Relaxed surfaces of RbSb4O6I (P6/mmm)

Miller indices refer to the conventional cell with roughly a = 5.8 Å, c = 9.3 Å. A slab's termination, or an adsorbate's site, needn't be the most stable one. Unless it was free, the lattice is the bulk crystal's, which may come from another functional.

A (0001) slab (4 I, 24 O, 4 Rb and 16 Sb atoms), relaxed in r2SCAN+rVV10:
48
Lattice="5.7571 0 0 0 9.9716 0 0 0 34.6833" pbc="T T F"
I 0 0 8.574
Sb 2.879 1.659 9.922
Sb 2.879 8.313 9.922
Sb 0 3.311 9.968
Sb 0 6.661 9.968
O 2.879 0 10.98
O 1.463 2.527 11.011
O 4.294 2.527 11.011
O 0 4.986 11.018
O 1.463 7.444 11.011
O 4.294 7.444 11.011
Rb 0 0 12.589
Rb 2.879 4.986 12.701
O 2.879 0 14.252
O 1.439 2.495 14.266
O 4.318 2.495 14.266
O 0 4.986 14.276
O 1.439 7.476 14.266
O 4.318 7.476 14.266
Sb 2.879 1.657 15.321
Sb 0 3.321 15.332
Sb 0 6.651 15.332
Sb 2.879 8.314 15.321
I 2.879 4.986 17.328
I 0 0 17.355
Sb 2.879 1.665 19.351
Sb 0 3.328 19.362
Sb 0 6.643 19.362
Sb 2.879 8.306 19.351
O 2.879 0 20.407
O 1.439 2.49 20.417
O 4.318 2.49 20.417
O 0 4.986 20.431
O 1.439 7.481 20.417
O 4.318 7.481 20.417
Rb 0 0 21.982
Rb 2.879 4.986 22.094
O 2.879 0 23.665
O 1.416 2.458 23.673
O 4.341 2.458 23.673
O 0 4.986 23.703
O 1.416 7.513 23.673
O 4.341 7.513 23.673
Sb 2.879 1.675 24.715
Sb 2.879 8.297 24.715
Sb 0 3.327 24.762
Sb 0 6.645 24.762
I 2.879 4.986 26.11

A (11-20) slab (4 I, 24 O, 4 Rb and 16 Sb atoms), relaxed in r2SCAN+rVV10 with the first 20 atoms held:
48
Lattice="9.3916 0 0 0 9.9716 0 0 0 27.4142" pbc="T T F"
Rb 0 0 12.268
I 4.696 0 12.268
Sb 2.68 3.324 12.268
Sb 6.712 3.324 12.268
O 1.619 4.986 12.268
O 7.773 4.986 12.268
Sb 2.68 6.648 12.268
Sb 6.712 6.648 12.268
O 1.619 2.493 13.707
O 7.773 2.493 13.707
O 1.619 7.479 13.707
O 7.773 7.479 13.707
O 1.619 0 15.146
O 7.773 0 15.146
Sb 2.68 1.662 15.146
Sb 6.712 1.662 15.146
Rb 0 4.986 15.146
I 4.696 4.986 15.146
Sb 2.68 8.31 15.146
Sb 6.712 8.31 15.146
O 0.001 2.23 8.509
O 0.001 7.742 8.509
Sb 1.833 1.809 9.092
Sb 7.559 1.811 9.091
Sb 1.833 8.163 9.092
Sb 7.559 8.161 9.091
I 4.691 4.986 9.542
O 1.489 0 9.736
O 7.897 0 9.733
Rb 0.002 4.986 10.009
O 1.528 2.561 10.856
O 7.864 2.561 10.856
O 1.528 7.411 10.856
O 7.864 7.411 10.856
O 1.528 2.425 16.558
O 7.864 2.425 16.558
O 1.528 7.547 16.558
O 7.864 7.547 16.558
Rb 9.389 0 17.405
O 1.494 4.986 17.682
O 7.902 4.986 17.678
I 4.701 0 17.872
Sb 1.832 3.175 18.323
Sb 7.559 3.177 18.322
Sb 1.832 6.796 18.323
Sb 7.559 6.795 18.322
O -0.001 2.756 18.905
O -0.001 7.216 18.905

A (11-20) slab (6 I, 36 O, 6 Rb and 24 Sb atoms), relaxed in r2SCAN+rVV10 with the first 28 atoms held:
72
Lattice="9.3916 0 0 0 9.9716 0 0 0 33.1713" pbc="T T F"
O 1.619 2.493 13.707
O 7.773 2.493 13.707
O 1.619 7.479 13.707
O 7.773 7.479 13.707
O 1.619 0 15.146
O 7.773 0 15.146
Sb 2.68 1.662 15.146
Sb 6.712 1.662 15.146
Rb 0 4.986 15.146
I 4.696 4.986 15.146
Sb 2.68 8.31 15.146
Sb 6.712 8.31 15.146
O 1.619 2.493 16.586
O 7.773 2.493 16.586
O 1.619 7.479 16.586
O 7.773 7.479 16.586
Rb 0 0 18.025
I 4.696 0 18.025
Sb 2.68 3.324 18.025
Sb 6.712 3.324 18.025
O 1.619 4.986 18.025
O 7.773 4.986 18.025
Sb 2.68 6.648 18.025
Sb 6.712 6.648 18.025
O 1.619 2.493 19.464
O 7.773 2.493 19.464
O 1.619 7.479 19.464
O 7.773 7.479 19.464
O 0 2.203 8.561
O 0 7.769 8.561
Sb 1.829 1.78 9.141
Sb 7.563 1.78 9.141
Sb 1.829 8.191 9.141
Sb 7.563 8.191 9.141
I 4.695 4.986 9.647
O 1.471 0 9.857
O 7.92 0 9.857
Rb 0 4.986 10.192
O 1.553 2.614 10.873
O 7.839 2.614 10.873
O 1.553 7.358 10.873
O 7.839 7.358 10.873
I 4.696 0 12.085
Sb 2.767 3.269 12.28
Sb 6.625 3.269 12.28
Sb 2.767 6.703 12.28
Sb 6.625 6.703 12.28
O 1.795 4.986 12.379
O 7.597 4.986 12.379
Rb 0 0 12.559
Rb 0 4.986 20.612
O 1.795 0 20.792
O 7.597 0 20.792
Sb 2.767 1.717 20.892
Sb 6.625 1.717 20.892
Sb 2.767 8.254 20.892
Sb 6.625 8.254 20.892
I 4.696 4.986 21.086
O 1.553 2.372 22.298
O 7.839 2.372 22.298
O 1.553 7.6 22.298
O 7.839 7.6 22.298
Rb 0 0 22.979
O 1.471 4.986 23.314
O 7.92 4.986 23.314
I 4.696 0 23.524
Sb 1.829 3.206 24.03
Sb 7.562 3.206 24.03
Sb 1.829 6.766 24.03
Sb 7.562 6.766 24.03
O 0 2.783 24.611
O 0 7.189 24.611
